Relaxed crystal structures

Rh4TlAs3 (Imm2), relaxed in r2SCAN:
{"group": "Imm2", "cell": {"a": 3.558, "b": 12.029, "c": 6.229}, "sites": [["Rh", "4d", 0, 0.1262, 0], ["Rh", "4d", 0, 0.3496, 0.1121], ["Tl", "2a", 0, 0, 0.3908], ["As", "2b", 0, 0.5, 0.3682], ["As", "4d", 0, 0.2817, 0.7319]]}

KRh3Bi2 (P6/mmm), relaxed in r2SCAN:
{"group": "P6/mmm", "cell": {"a": 6.096, "c": 4.108}, "sites": [["K", "1a", 0, 0, 0], ["Bi", "2c", "1/3", "2/3", 0], ["Rh", "3g", 0.5, 0, 0.5]]}

KRh3Pb2 (P6/mmm), relaxed in r2SCAN:
{"group": "P6/mmm", "cell": {"a": 6.01, "c": 4.155}, "sites": [["K", "1a", 0, 0, 0], ["Pb", "2c", "1/3", "2/3", 0], ["Rh", "3g", 0.5, 0, 0.5]]}

La3Rh3B2 (P-62m), no spin, relaxed in r2SCAN:
{"group": "P-62m", "cell": {"a": 6.83, "c": 4.106}, "sites": [["Rh", "3f", 0.3828, 0, 0], ["La", "3g", 0.6784, 0, 0.5], ["B", "2c", "1/3", "2/3", 0]]}

BaRh3Bi2 (P6/mmm), relaxed in r2SCAN:
{"group": "P6/mmm", "cell": {"a": 6.182, "c": 4.132}, "sites": [["Ba", "1a", 0, 0, 0], ["Bi", "2c", "1/3", "2/3", 0], ["Rh", "3g", 0.5, 0, 0.5]]}

BaRh3PbBi (P-6m2), relaxed in r2SCAN:
{"group": "P-6m2", "cell": {"a": 6.146, "c": 4.118}, "sites": [["Ba", "1a", 0, 0, 0], ["Pb", "1c", "1/3", "2/3", 0], ["Bi", "1e", "2/3", "1/3", 0], ["Rh", "3k", 0.4997, 0.5003, 0.5]]}

Sr3Rh3C2 (P-62m), no spin, relaxed in r2SCAN:
{"group": "P-62m", "cell": {"a": 6.447, "c": 4.527}, "sites": [["Rh", "3f", 0.3846, 0, 0], ["Sr", "3g", 0.6769, 0, 0.5], ["C", "2c", "1/3", "2/3", 0]]}

BaRh3Pb2 (P6mm), no spin, relaxed in r2SCAN:
{"group": "P6mm", "cell": {"a": 6.073, "c": 4.19}, "sites": [["Ba", "1a", 0, 0, 0.243], ["Rh", "3c", 0.5, 0, 0.534], ["Pb", "2b", "1/3", "2/3", 0.0286]]}

BaRh3Pb2 (P6mm), relaxed in r2SCAN:
{"group": "P6mm", "cell": {"a": 6.073, "c": 4.19}, "sites": [["Ba", "1a", 0, 0, 0.243], ["Rh", "3c", 0.5, 0, 0.534], ["Pb", "2b", "1/3", "2/3", 0.0285]]}
